Relaxed point defects in Ac6O5I6 (Pmm2)

Each is one defect in a periodic cell, named by the atoms that it adds and removes. Nearby atoms may have rearranged, and its site needn't be the most stable one. Unless it was free, the lattice is the bulk crystal's, which may come from another functional.

Ac in place of one I atom (Ac19I17O15, charge -4), relaxed in r2SCAN+rVV10:
51
Lattice="-4.3043 0 8.9392 -8.6086 0 -8.9392 -4.3043 -12.9485 0" pbc="T T T"
I -10.647 -8.508 -7.197
I -10.761 -4.273 -7.076
Ac -12.694 -10.269 -5.309
I -12.901 -6.575 -4.407
I -8.713 -10.834 -4.345
I -8.63 -6.514 -4.328
I -8.583 -2.182 -4.339
Ac -6.472 -8.694 -2.575
Ac -10.764 -4.285 -2.589
Ac -14.968 -12.883 -2.529
Ac -10.833 -12.907 -2.453
Ac -6.471 -4.301 -2.54
Ac -10.809 -8.653 -2.412
O -12.904 -4.257 -1.358
O -6.514 -10.844 -1.302
O -4.413 -8.638 -1.269
O -8.61 -4.327 -1.293
O -4.307 -4.309 -1.308
O -2.168 -2.174 -1.254
O -15.058 -10.828 -1.159
O -8.511 -8.675 -1.229
O -12.929 -8.613 -1.163
O -10.737 -2.18 -1.237
O -6.471 -2.208 -1.205
O -4.284 -0.032 -1.224
O -10.73 -10.83 -1.102
O -8.612 -0.048 -1.141
Ac -4.337 -10.813 -0.101
Ac -8.673 -6.5 -0.054
Ac -4.26 -6.496 -0.062
Ac -12.899 -2.154 -0.079
Ac -12.915 -10.788 0.002
Ac -8.587 -10.803 0.006
Ac -12.894 -6.433 -0.042
Ac -8.625 -2.216 -0.005
Ac -4.31 -2.19 -0.037
I -6.508 -8.614 1.809
I -6.452 -4.361 1.839
I -6.413 -12.925 1.863
I -10.742 -8.68 1.929
I -10.77 -4.313 1.865
I -10.831 -0.005 1.856
I -6.459 -0.042 1.862
I -8.628 -10.828 4.608
I -8.594 -6.492 4.609
I -8.65 -2.122 4.582
I -4.289 -2.09 4.559
Ac -6.441 -4.303 6.372
Ac -6.481 -0.017 6.417
Ac -6.402 -8.685 6.466
O -4.33 -0.056 7.615

Ac in place of one I atom (Ac19I17O15, charge +1, atomic moments summing to 0.3 μB), relaxed in r2SCAN+rVV10:
51
Lattice="-4.3043 0 8.9392 -8.6086 0 -8.9392 -4.3043 -12.9485 0" pbc="T T T"
I -10.76 -4.299 -7.113
I -10.808 -8.638 -7.04
Ac -12.846 -10.871 -5.416
I -8.668 -10.831 -4.377
I -8.641 -6.467 -4.277
I -12.902 -6.417 -4.264
I -8.602 -2.078 -4.35
Ac -6.484 -8.683 -2.596
Ac -10.755 -4.224 -2.556
Ac -6.461 -4.246 -2.559
Ac -15.019 -12.94 -2.45
Ac -10.817 -8.707 -2.537
Ac -10.783 -12.937 -2.404
O -6.5 -10.779 -1.32
O -8.579 -8.598 -1.251
O -4.337 -8.574 -1.328
O -12.919 -4.35 -1.281
O -8.611 -4.362 -1.277
O -4.292 -4.356 -1.296
O -2.16 -2.172 -1.263
O -15.035 -10.768 -1.245
O -10.749 -10.769 -1.19
O -12.914 -8.567 -1.214
O -10.745 -2.184 -1.225
O -6.46 -2.205 -1.228
O -4.284 -0.004 -1.203
O -8.609 -0.023 -1.138
Ac -4.321 -10.751 -0.182
Ac -4.308 -6.488 -0.059
Ac -12.9 -10.766 0.009
Ac -8.606 -10.762 -0.008
Ac -8.622 -6.486 -0.009
Ac -12.896 -6.448 0.007
Ac -12.918 -2.183 -0.039
Ac -8.593 -2.214 0.027
Ac -4.313 -2.196 -0.013
I -6.44 -4.365 1.826
I -10.773 -4.306 1.847
I -10.751 -0.018 1.833
I -6.44 -0.009 1.834
I -6.45 -12.936 1.854
I -6.401 -8.652 1.921
I -10.76 -8.619 1.865
I -8.614 -10.833 4.591
I -8.631 -2.122 4.581
I -4.281 -2.124 4.588
I -8.597 -6.466 4.665
Ac -6.368 -8.712 6.341
Ac -6.456 -4.222 6.353
Ac -6.481 -0.015 6.428
O -4.324 -0.023 7.674

Ac in place of one I atom (Ac19I17O15, charge +3, atomic moments summing to 0.3 μB), relaxed in r2SCAN+rVV10:
51
Lattice="-4.3043 0 8.9392 -8.6086 0 -8.9392 -4.3043 -12.9485 0" pbc="T T T"
I -10.79 -8.583 -7.073
I -10.788 -4.359 -7.076
I -8.643 -10.797 -4.367
I -12.89 -10.684 -4.374
I -8.644 -2.13 -4.365
I -8.751 -6.475 -4.246
Ac -6.487 -8.79 -2.615
Ac -6.489 -4.165 -2.611
Ac -10.764 -12.942 -2.491
Ac -10.748 -0.006 -2.471
Ac -10.751 -8.733 -2.447
Ac -10.751 -4.219 -2.445
O -6.47 -10.803 -1.251
O -4.327 -8.679 -1.318
O -4.329 -4.28 -1.317
O -12.906 -12.945 -1.225
O -15.053 -10.805 -1.207
O -10.754 -10.807 -1.204
O -12.923 -8.64 -1.192
O -8.573 -8.61 -1.232
O -12.923 -4.314 -1.195
O -8.575 -4.343 -1.229
O -6.47 -2.156 -1.246
O -2.146 -2.152 -1.209
O -10.75 -2.144 -1.202
O -4.309 -0.001 -1.243
Ac -4.33 -6.478 -0.306
Ac -8.61 -10.819 0.027
Ac -4.319 -10.83 -0.013
Ac -12.895 -6.477 -0.023
Ac -8.61 -6.478 -0.005
Ac -8.607 -2.136 0.035
Ac -4.32 -2.129 -0.009
Ac -12.893 -10.824 0.061
Ac -12.897 -2.13 0.053
I -15.069 -12.925 1.865
I -6.457 -12.938 1.854
I -10.747 -8.595 1.857
I -6.423 -8.575 1.919
I -10.748 -4.36 1.851
I -6.424 -4.39 1.917
I -6.438 -0.039 1.866
Ac -4.258 -6.475 3.348
I -8.585 -10.841 4.57
I -4.275 -2.28 4.56
I -8.594 -2.144 4.564
I -8.506 -6.481 4.732
Ac -6.434 -8.776 6.434
Ac -6.437 -4.181 6.432
Ac -6.461 -0.012 6.444
O -4.302 -0.016 7.69

Ac in place of one I atom (Ac19I17O15, charge -1, atomic moments summing to 1 μB), relaxed in r2SCAN+rVV10:
51
Lattice="-4.3043 0 8.9392 -8.6086 0 -8.9392 -4.3043 -12.9485 0" pbc="T T T"
I -10.772 -4.301 -7.129
I -10.83 -8.658 -7.025
Ac -13.263 -10.745 -5.312
I -8.558 -10.829 -4.383
I -8.635 -6.492 -4.281
I -12.896 -6.403 -4.268
I -8.617 -2.196 -4.336
Ac -10.82 -8.743 -2.557
Ac -6.459 -8.684 -2.594
Ac -6.463 -4.256 -2.57
Ac -10.811 -12.902 -2.493
Ac -10.758 -4.252 -2.531
Ac -14.99 -12.938 -2.418
O -6.49 -10.8 -1.336
O -8.589 -8.636 -1.295
O -4.359 -8.581 -1.305
O -12.91 -4.321 -1.262
O -8.596 -4.337 -1.281
O -4.3 -4.33 -1.313
O -6.468 -2.183 -1.257
O -2.153 -2.166 -1.27
O -4.294 -0.007 -1.274
O -15.04 -10.784 -1.155
O -10.727 -10.796 -1.183
O -10.733 -2.2 -1.187
O -12.866 -8.565 -1.146
O -8.58 -0.04 -1.129
Ac -4.324 -10.774 -0.128
Ac -8.639 -6.491 -0.07
Ac -4.291 -6.475 -0.055
Ac -4.319 -2.174 -0.068
Ac -12.891 -10.779 0.006
Ac -8.592 -10.783 -0.047
Ac -12.881 -6.447 0.043
Ac -12.91 -2.167 -0.032
Ac -8.582 -2.202 0.026
I -6.483 -8.553 1.77
I -6.433 -4.335 1.809
I -2.179 -0.056 1.777
I -6.414 -0.015 1.842
I -15.125 -12.922 1.88
I -10.725 -8.636 1.873
I -10.746 -4.305 1.865
I -8.441 -10.807 4.58
I -8.621 -2.134 4.568
I -4.26 -2.123 4.593
I -8.57 -6.47 4.669
Ac -6.431 -4.255 6.383
Ac -6.456 -0.016 6.412
Ac -6.36 -8.661 6.47
O -4.331 -0.039 7.662

Ac in place of one I atom (Ac19I17O15, charge -3, atomic moments summing to 0.4 μB), loosely relaxed in r2SCAN+rVV10:
51
Lattice="-4.3043 0 8.9392 -8.6086 0 -8.9392 -4.3043 -12.9485 0" pbc="T T T"
I -10.769 -4.293 -7.114
I -10.834 -8.66 -7.043
Ac -13.346 -10.879 -5.204
I -8.558 -10.847 -4.376
I -8.625 -6.489 -4.352
I -12.909 -6.416 -4.33
I -8.624 -2.154 -4.334
Ac -10.832 -8.716 -2.587
Ac -6.455 -8.663 -2.589
Ac -6.468 -4.272 -2.59
Ac -10.815 -12.887 -2.481
Ac -10.757 -4.287 -2.534
Ac -14.997 -12.909 -2.396
O -6.484 -10.794 -1.314
O -8.579 -8.657 -1.311
O -4.365 -8.592 -1.305
O -12.914 -4.305 -1.282
O -8.586 -4.329 -1.295
O -4.302 -4.315 -1.342
O -6.469 -2.195 -1.252
O -2.149 -2.174 -1.277
O -4.28 -0.002 -1.272
O -10.722 -10.788 -1.162
O -12.852 -8.574 -1.159
O -10.732 -2.216 -1.177
O -15.049 -10.771 -1.103
O -8.57 -0.032 -1.117
Ac -4.325 -10.756 -0.066
Ac -8.651 -6.492 -0.088
Ac -4.277 -6.475 -0.077
Ac -4.315 -2.183 -0.091
Ac -12.892 -10.758 0.012
Ac -8.584 -10.766 -0.045
Ac -12.88 -6.444 0.033
Ac -12.906 -2.177 -0.037
Ac -8.59 -2.207 0.009
I -2.208 -0.071 1.733
I -15.105 -12.94 1.847
I -6.466 -8.554 1.762
I -6.427 -4.314 1.823
I -6.41 -0.018 1.835
I -10.714 -8.646 1.893
I -10.745 -4.297 1.916
I -8.456 -10.813 4.611
I -8.563 -6.474 4.621
I -8.61 -2.099 4.575
I -4.256 -2.092 4.604
Ac -6.421 -4.279 6.364
Ac -6.441 -0.001 6.434
Ac -6.36 -8.654 6.466
O -4.34 -0.036 7.7

O in place of one Ac atom (Ac17I18O16, charge +1), loosely relaxed in r2SCAN+rVV10:
51
Lattice="-4.3043 0 8.9392 -8.6086 0 -8.9392 -4.3043 -12.9485 0" pbc="T T T"
I -10.757 -8.621 -7.163
I -10.774 -4.332 -7.191
I -12.889 -10.782 -4.329
I -8.625 -10.736 -4.312
I -8.614 -2.139 -4.303
I -12.948 -6.453 -4.218
I -8.589 -6.441 -4.242
Ac -6.474 -8.739 -2.572
Ac -6.393 -4.122 -2.566
Ac -10.759 -8.618 -2.459
Ac -10.761 -4.295 -2.457
Ac -10.761 -12.879 -2.424
Ac -10.756 -0.017 -2.425
O -4.308 -4.037 -1.531
O -4.275 -7.862 -1.29
O -6.492 -2.113 -1.27
O -2.118 -2.122 -1.275
O -12.911 -12.934 -1.195
O -8.616 -12.913 -1.212
O -15.01 -10.797 -1.25
O -6.507 -10.774 -1.235
O -10.76 -10.687 -1.198
O -12.986 -8.48 -1.228
O -8.537 -8.455 -1.21
O -12.996 -4.442 -1.217
O -8.525 -4.447 -1.208
O -10.76 -2.219 -1.204
Ac -12.94 -10.751 0.043
Ac -12.942 -2.186 0.024
Ac -8.585 -2.17 0.032
Ac -4.303 -2.185 0.001
Ac -8.587 -10.755 0.056
Ac -4.294 -10.817 0.094
Ac -12.907 -6.459 0.185
Ac -8.648 -6.447 0.223
I -6.433 -4.307 1.744
I -10.769 -12.928 1.814
I -6.439 -8.616 1.76
I -10.758 -0.016 1.845
I -2.139 -0.026 1.84
I -10.78 -8.6 1.898
I -10.783 -4.298 1.891
I -8.6 -10.927 4.47
I -8.616 -2.028 4.519
I -8.612 -6.434 4.57
I -4.289 -2.169 4.624
Ac -6.431 -8.771 6.321
Ac -6.525 -4.134 6.364
Ac -10.762 -12.909 6.486
O -8.601 -9.267 7.135
O -8.601 -12.928 7.75

O in place of one Ac atom (Ac17I18O16, charge -1), loosely relaxed in r2SCAN+rVV10:
51
Lattice="-4.3043 0 8.9392 -8.6086 0 -8.9392 -4.3043 -12.9485 0" pbc="T T T"
I -10.715 -8.621 -7.18
I -10.715 -4.331 -7.193
I -12.845 -10.819 -4.325
I -8.565 -10.76 -4.296
I -8.658 -6.472 -4.335
I -8.539 -2.177 -4.297
I -12.934 -6.478 -4.179
Ac -10.701 -8.679 -2.468
Ac -10.701 -4.288 -2.467
Ac -6.366 -8.571 -2.413
Ac -6.364 -4.367 -2.412
Ac -10.71 -0.05 -2.445
Ac -6.41 -0.017 -2.416
O -4.174 -4.042 -1.485
O -6.646 -6.472 -1.399
O -14.96 -10.843 -1.271
O -2.049 -2.096 -1.272
O -8.564 -12.938 -1.215
O -10.754 -10.773 -1.205
O -6.431 -10.794 -1.195
O -8.622 -8.645 -1.2
O -12.943 -8.528 -1.214
O -12.946 -4.424 -1.221
O -8.619 -4.305 -1.2
O -10.749 -2.192 -1.208
O -6.432 -2.143 -1.192
O -8.571 -0.015 -1.201
Ac -12.885 -10.779 0.032
Ac -8.555 -10.768 0.037
Ac -4.252 -10.735 0.002
Ac -12.887 -2.167 0.025
Ac -8.553 -2.188 0.042
Ac -4.252 -2.201 0.005
Ac -12.82 -6.475 0.12
Ac -8.425 -6.478 0.086
I -15.033 -12.944 1.84
I -10.724 -12.918 1.837
I -6.395 -8.679 1.819
I -6.402 -4.269 1.82
I -2.081 -0.029 1.844
I -10.732 -8.615 1.87
I -10.734 -4.332 1.869
I -8.554 -10.877 4.533
I -8.488 -6.472 4.643
I -4.243 -2.157 4.601
I -8.577 -2.059 4.552
Ac -6.453 -8.842 6.352
Ac -6.459 -4.099 6.354
Ac -10.713 -12.881 6.49
O -8.476 -8.898 7.448
O -8.548 -12.942 7.715

O in place of one Ac atom (Ac17I18O16, charge -3), loosely relaxed in r2SCAN+rVV10:
51
Lattice="-4.3043 0 8.9392 -8.6086 0 -8.9392 -4.3043 -12.9485 0" pbc="T T T"
I -10.748 -8.619 -7.117
I -10.726 -4.284 -7.064
I -12.881 -6.384 -4.364
I -8.574 -2.212 -4.388
I -12.891 -10.805 -4.333
I -8.571 -10.805 -4.342
I -8.567 -6.5 -4.231
Ac -6.403 -8.701 -2.474
Ac -10.73 -4.284 -2.478
Ac -6.415 -4.252 -2.489
Ac -10.752 -12.897 -2.377
Ac -10.761 -8.722 -2.41
Ac -10.674 -0.055 -2.434
O -12.887 -8.23 -1.452
O -10.463 -10.788 -1.367
O -8.577 -0.315 -1.43
O -6.393 -10.794 -1.207
O -8.503 -8.577 -1.195
O -4.306 -8.524 -1.172
O -12.883 -4.347 -1.231
O -8.561 -4.335 -1.248
O -4.262 -4.328 -1.232
O -10.762 -2.235 -1.194
O -6.372 -2.211 -1.199
O -2.109 -2.183 -1.2
O -4.208 -0.037 -1.178
O -14.921 -10.777 -1.086
Ac -8.605 -10.781 0.044
Ac -4.235 -10.776 0.036
Ac -8.55 -6.471 0.045
Ac -4.268 -2.161 0.033
Ac -8.571 -2.138 0.021
Ac -12.886 -6.488 0.091
Ac -4.267 -6.466 0.078
Ac -12.869 -2.179 0.057
I -10.745 -8.588 1.714
I -6.442 -0.047 1.722
I -10.736 -0.033 1.8
I -6.416 -8.645 1.894
I -10.695 -4.33 1.889
I -6.438 -4.297 1.868
I -2.1 -0.011 1.873
I -8.834 -10.81 4.312
I -8.565 -2.12 4.633
I -4.269 -2.131 4.618
I -8.577 -6.457 4.689
Ac -10.703 -12.938 6.522
Ac -6.358 -8.605 6.452
Ac -6.414 -4.263 6.469
O -7.378 -10.79 6.753
O -4.295 -0.085 7.792

O in place of one Ac atom (Ac17I18O16, charge -5), loosely relaxed in r2SCAN+rVV10:
51
Lattice="-4.3043 0 8.9392 -8.6086 0 -8.9392 -4.3043 -12.9485 0" pbc="T T T"
I -10.751 -8.485 -7.154
I -10.796 -4.223 -7.012
I -12.599 -11.172 -5.126
I -8.493 -10.855 -4.365
I -8.572 -2.218 -4.406
I -8.655 -6.557 -4.218
Ac -6.427 -4.322 -2.572
O -13.398 -10.318 -2.498
Ac -11.352 -9.062 -2.492
Ac -10.757 -4.253 -2.513
Ac -6.393 -0.049 -2.55
Ac -6.485 -8.718 -2.416
Ac -14.734 -12.429 -2.235
O -10.507 -10.941 -1.424
O -8.417 -0.311 -1.439
O -8.556 -4.363 -1.336
O -6.349 -2.264 -1.305
O -8.536 -8.635 -1.154
O -12.954 -7.957 -1.222
O -4.305 -4.36 -1.234
O -12.883 -4.297 -1.208
O -10.716 -2.249 -1.218
O -2.117 -2.203 -1.193
O -4.242 -0.093 -1.241
O -6.5 -10.826 -1.142
O -15.561 -10.692 -0.978
O -4.531 -8.536 -0.999
Ac -8.653 -6.524 -0.064
Ac -8.531 -2.193 -0.09
Ac -8.702 -10.805 0
Ac -4.297 -2.191 -0.013
Ac -12.802 -2.107 -0.005
Ac -4.417 -6.444 0.147
Ac -4.459 -10.788 0.311
Ac -12.846 -6.32 0.268
I -10.472 -0.119 1.572
I -10.751 -8.641 1.826
I -6.399 -0.091 1.793
I -6.483 -4.291 1.88
I -2.291 -0.145 1.86
I -6.598 -8.606 2.002
I -10.615 -4.282 1.968
I -4.38 -6.421 4.606
I -8.487 -2.184 4.626
I -8.558 -10.789 4.68
I -4.268 -2.08 4.726
I -8.579 -6.529 4.79
Ac -6.416 -4.316 6.54
Ac -10.682 -12.939 6.558
Ac -6.435 -8.708 6.833
O -4.366 -0.002 7.853

O in place of one Ac atom (Ac17I18O16, charge -2, atomic moments summing to 0.3 μB), relaxed in r2SCAN+rVV10:
51
Lattice="-4.3043 0 8.9392 -8.6086 0 -8.9392 -4.3043 -12.9485 0" pbc="T T T"
I -10.714 -8.635 -7.187
I -10.716 -4.316 -7.196
I -12.868 -10.793 -4.312
I -8.555 -10.775 -4.306
I -8.643 -6.474 -4.342
I -8.543 -2.161 -4.307
I -12.86 -6.476 -4.228
Ac -10.699 -8.676 -2.468
Ac -10.701 -4.283 -2.469
Ac -6.371 -8.579 -2.417
Ac -6.368 -4.368 -2.415
Ac -10.712 -0.012 -2.45
Ac -6.408 -0.015 -2.432
O -4.218 -4.044 -1.453
O -6.662 -6.474 -1.408
O -14.969 -10.827 -1.246
O -10.73 -10.799 -1.209
O -6.441 -10.816 -1.203
O -8.613 -8.662 -1.2
O -12.869 -8.605 -1.214
O -12.87 -4.343 -1.218
O -8.612 -4.288 -1.203
O -10.728 -2.156 -1.215
O -6.443 -2.13 -1.201
O -2.055 -2.115 -1.243
O -8.568 -0.005 -1.217
O -4.263 -0.002 -1.222
Ac -12.875 -10.781 0.025
Ac -8.556 -10.782 0.032
Ac -4.258 -10.742 0
Ac -12.876 -6.473 0.048
Ac -12.874 -2.161 0.018
Ac -8.558 -2.174 0.033
Ac -4.257 -2.202 0.004
Ac -8.459 -6.476 0.06
I -15.028 -12.941 1.848
I -6.405 -8.67 1.801
I -10.73 -4.328 1.848
I -6.405 -4.279 1.799
I -10.722 -12.93 1.851
I -10.728 -8.617 1.853
I -2.087 -0.023 1.852
I -8.555 -10.854 4.552
I -8.518 -6.472 4.616
I -4.266 -2.169 4.615
I -8.571 -2.089 4.561
Ac -10.716 -12.919 6.49
Ac -6.452 -8.704 6.46
Ac -6.454 -4.238 6.461
O -8.523 -8.9 7.481
O -8.551 -12.94 7.705

O in place of one I atom (Ac18I17O16, charge +1), loosely relaxed in r2SCAN+rVV10:
51
Lattice="-4.3043 0 8.9392 -8.6086 0 -8.9392 -4.3043 -12.9485 0" pbc="T T T"
I -10.831 -8.589 -7.192
I -10.823 -4.368 -7.194
I -12.924 -10.779 -4.422
I -8.665 -10.809 -4.422
I -8.677 -6.475 -4.367
I -8.663 -2.14 -4.421
Ac -10.769 -8.68 -2.553
Ac -6.513 -8.713 -2.619
Ac -10.77 -4.276 -2.554
Ac -6.508 -4.239 -2.618
Ac -10.797 -0.014 -2.543
Ac -6.489 0 -2.541
O -12.969 -8.642 -1.375
O -4.338 -8.624 -1.365
O -10.834 -6.477 -1.373
O -12.97 -4.314 -1.378
O -4.336 -4.332 -1.36
O -15.113 -10.792 -1.321
O -10.791 -10.787 -1.304
O -6.496 -10.79 -1.314
O -8.641 -8.631 -1.318
O -8.642 -4.321 -1.323
O -10.791 -2.167 -1.309
O -6.491 -2.166 -1.31
O -2.199 -2.163 -1.317
O -8.645 0.001 -1.311
O -4.34 -0.004 -1.304
Ac -12.96 -10.791 -0.074
Ac -8.639 -10.8 -0.053
Ac -4.347 -10.789 -0.071
Ac -12.928 -6.478 -0.117
Ac -8.686 -6.475 -0.08
Ac -4.337 -6.479 -0.13
Ac -12.957 -2.166 -0.078
Ac -8.639 -2.155 -0.057
Ac -4.347 -2.169 -0.065
I -15.109 -12.946 1.751
I -10.81 -8.644 1.76
I -6.469 -8.582 1.774
I -6.468 -4.378 1.775
I -10.805 -4.31 1.766
I -6.491 -0.008 1.754
I -2.18 -0.002 1.762
I -8.65 -10.838 4.494
I -4.315 -2.183 4.513
I -8.653 -2.123 4.497
I -8.651 -6.479 4.593
Ac -6.513 -8.743 6.319
Ac -6.516 -4.208 6.319
Ac -10.805 -12.945 6.389
O -4.346 -0.009 7.621

O in place of one I atom (Ac18I17O16, charge -1), loosely relaxed in r2SCAN+rVV10:
51
Lattice="-4.3043 0 8.9392 -8.6086 0 -8.9392 -4.3043 -12.9485 0" pbc="T T T"
I -10.805 -4.358 -7.152
I -10.801 -8.591 -7.149
I -12.931 -10.814 -4.39
I -8.659 -10.798 -4.383
I -8.581 -6.478 -4.359
I -8.66 -2.15 -4.387
O -12.175 -6.478 -2.733
Ac -6.471 -8.702 -2.622
Ac -10.855 -8.485 -2.558
Ac -10.854 -4.471 -2.557
Ac -6.472 -4.245 -2.626
Ac -10.788 -12.921 -2.516
Ac -10.781 -0.042 -2.504
O -8.63 -12.938 -1.298
O -15.096 -10.813 -1.286
O -10.79 -10.786 -1.284
O -6.467 -10.786 -1.302
O -8.557 -8.593 -1.313
O -4.306 -8.642 -1.339
O -8.554 -4.359 -1.314
O -4.308 -4.31 -1.345
O -10.787 -2.175 -1.274
O -6.466 -2.16 -1.306
O -2.186 -2.148 -1.292
O -8.63 -0.02 -1.287
O -12.99 -8.74 -1.242
O -12.994 -4.22 -1.243
Ac -12.855 -6.479 -0.223
Ac -4.321 -10.781 -0.059
Ac -8.649 -10.74 -0.095
Ac -4.314 -6.474 -0.125
Ac -8.642 -2.217 -0.092
Ac -4.327 -2.164 -0.069
Ac -12.92 -10.808 -0.023
Ac -8.566 -6.477 -0.017
Ac -12.922 -2.159 -0.019
I -6.492 -12.934 1.764
I -10.759 -8.637 1.805
I -6.412 -8.649 1.845
I -10.76 -4.323 1.81
I -6.405 -4.301 1.843
I -10.778 -0.002 1.794
I -6.462 -0.022 1.77
I -8.61 -10.846 4.536
I -8.613 -2.112 4.538
I -8.542 -6.478 4.629
I -4.313 -2.152 4.554
Ac -10.781 -12.945 6.42
Ac -6.442 -8.721 6.381
Ac -6.444 -4.242 6.376
O -4.331 -0.002 7.656

O in place of one I atom (Ac18I17O16, charge -2, atomic moments summing to 0.3 μB), relaxed in r2SCAN+rVV10:
51
Lattice="-4.3043 0 8.9392 -8.6086 0 -8.9392 -4.3043 -12.9485 0" pbc="T T T"
I -10.823 -8.592 -7.127
I -10.828 -4.355 -7.131
I -8.572 -6.477 -4.482
I -12.922 -10.806 -4.38
I -8.651 -10.818 -4.381
I -8.649 -2.124 -4.384
O -12.243 -6.478 -2.725
Ac -6.485 -8.684 -2.622
Ac -6.485 -4.263 -2.627
Ac -10.784 -12.915 -2.512
Ac -10.836 -8.423 -2.546
Ac -10.834 -4.534 -2.544
Ac -10.778 -0.041 -2.496
O -4.299 -8.644 -1.357
O -4.301 -4.309 -1.361
O -8.623 -12.943 -1.296
O -15.091 -10.81 -1.285
O -10.788 -10.795 -1.27
O -6.46 -10.796 -1.301
O -8.555 -8.645 -1.314
O -8.553 -4.309 -1.317
O -10.786 -2.165 -1.261
O -6.46 -2.152 -1.302
O -2.18 -2.152 -1.293
O -8.626 -0.016 -1.282
O -12.999 -8.729 -1.212
O -13.002 -4.23 -1.215
Ac -12.915 -6.478 -0.186
Ac -4.32 -10.767 -0.072
Ac -8.646 -10.742 -0.093
Ac -8.599 -6.477 -0.057
Ac -4.322 -6.475 -0.142
Ac -8.64 -2.217 -0.087
Ac -4.325 -2.179 -0.083
Ac -12.914 -10.796 -0.027
Ac -12.917 -2.169 -0.025
I -15.087 -12.941 1.789
I -6.484 -12.938 1.762
I -10.759 -8.655 1.823
I -6.407 -8.638 1.839
I -10.756 -4.301 1.825
I -6.4 -4.313 1.84
I -6.454 -0.027 1.772
I -8.607 -10.856 4.549
I -8.613 -2.112 4.544
I -8.528 -6.477 4.587
I -4.3 -2.158 4.566
Ac -6.42 -8.694 6.378
Ac -6.424 -4.271 6.374
Ac -6.474 -0.002 6.42
O -4.329 -0.002 7.659

I in place of one Ac atom (Ac17I19O15, charge -2), loosely relaxed in r2SCAN+rVV10:
51
Lattice="-4.3043 0 8.9392 -8.6086 0 -8.9392 -4.3043 -12.9485 0" pbc="T T T"
I -10.771 -8.633 -7.204
I -10.749 -4.313 -7.188
I -8.627 -10.792 -4.353
I -12.831 -10.833 -4.326
I -12.768 -6.48 -4.294
I -8.605 -2.124 -4.345
I -8.528 -6.475 -4.228
Ac -6.389 -8.834 -2.602
Ac -6.386 -4.118 -2.603
Ac -15.035 -12.942 -2.458
Ac -10.711 -4.299 -2.458
Ac -10.743 -12.91 -2.424
Ac -10.709 -8.642 -2.442
O -4.263 -3.839 -1.676
O -6.5 -10.843 -1.256
O -12.874 -8.636 -1.272
O -12.868 -4.31 -1.279
O -12.89 -12.943 -1.218
O -14.984 -10.829 -1.248
O -10.711 -10.759 -1.206
O -8.524 -8.567 -1.183
O -8.529 -4.381 -1.193
O -10.711 -2.173 -1.228
O -6.497 -2.121 -1.242
O -2.069 -2.134 -1.235
O -4.289 -0.016 -1.22
I -5.444 -6.471 -0.554
Ac -13.057 -6.468 -0.069
Ac -12.914 -10.753 0.002
Ac -8.568 -10.786 0.043
Ac -4.275 -10.76 -0.037
Ac -12.899 -2.182 -0.011
Ac -8.582 -2.168 0.035
Ac -4.272 -2.211 -0.014
Ac -8.618 -6.472 0.21
I -15.064 -12.931 1.798
I -10.759 -12.922 1.792
I -10.794 -8.622 1.836
I -10.798 -4.32 1.825
I -2.111 -0.044 1.816
I -6.559 -8.874 2.06
I -6.572 -4.084 2.063
I -8.685 -11.007 4.477
I -8.622 -6.477 4.528
I -8.704 -1.933 4.481
I -4.223 -2.146 4.607
Ac -6.457 -8.689 6.339
Ac -6.457 -4.268 6.337
Ac -6.441 -0.05 6.47
O -8.57 -9.107 7.263
O -4.271 0.001 7.688

I in place of one Ac atom (Ac17I19O15, charge -4), loosely relaxed in r2SCAN+rVV10:
51
Lattice="-4.3043 0 8.9392 -8.6086 0 -8.9392 -4.3043 -12.9485 0" pbc="T T T"
I -10.746 -8.678 -7.194
I -10.729 -4.274 -7.182
I -8.616 -6.477 -4.473
I -12.816 -10.852 -4.314
I -8.592 -10.794 -4.313
I -12.783 -6.48 -4.349
I -8.566 -2.126 -4.323
Ac -15.041 -12.936 -2.466
Ac -10.678 -8.632 -2.459
Ac -6.451 -8.636 -2.528
Ac -10.684 -4.319 -2.476
Ac -6.451 -4.316 -2.532
Ac -6.439 -0.016 -2.403
O -4.25 -3.846 -1.731
O -14.982 -10.823 -1.265
O -12.869 -8.633 -1.295
O -12.867 -4.311 -1.304
O -2.068 -2.129 -1.253
O -12.904 -12.945 -1.223
O -10.725 -10.783 -1.213
O -6.505 -10.832 -1.196
O -8.572 -8.669 -1.172
O -8.581 -4.277 -1.19
O -10.731 -2.152 -1.243
O -6.502 -2.143 -1.172
O -4.294 -0.034 -1.202
I -5.209 -6.469 -0.257
Ac -4.296 -10.715 -0.073
Ac -13.005 -6.467 -0.055
Ac -12.904 -10.742 -0.027
Ac -4.29 -2.261 -0.047
Ac -12.899 -2.187 -0.044
Ac -8.598 -2.165 0.044
Ac -8.58 -10.794 0.054
Ac -8.485 -6.47 0.128
I -15.086 -12.906 1.781
I -10.777 -12.92 1.788
I -10.778 -8.597 1.772
I -10.782 -4.327 1.777
I -2.099 -0.07 1.811
I -6.589 -8.919 2.112
I -6.616 -4.047 2.119
I -8.712 -11.013 4.503
I -8.729 -1.923 4.515
I -8.669 -6.477 4.566
I -4.222 -2.134 4.615
Ac -6.46 -8.677 6.308
Ac -6.461 -4.269 6.301
Ac -6.456 -0.002 6.49
O -8.556 -9.1 7.211
O -8.579 -12.93 7.683
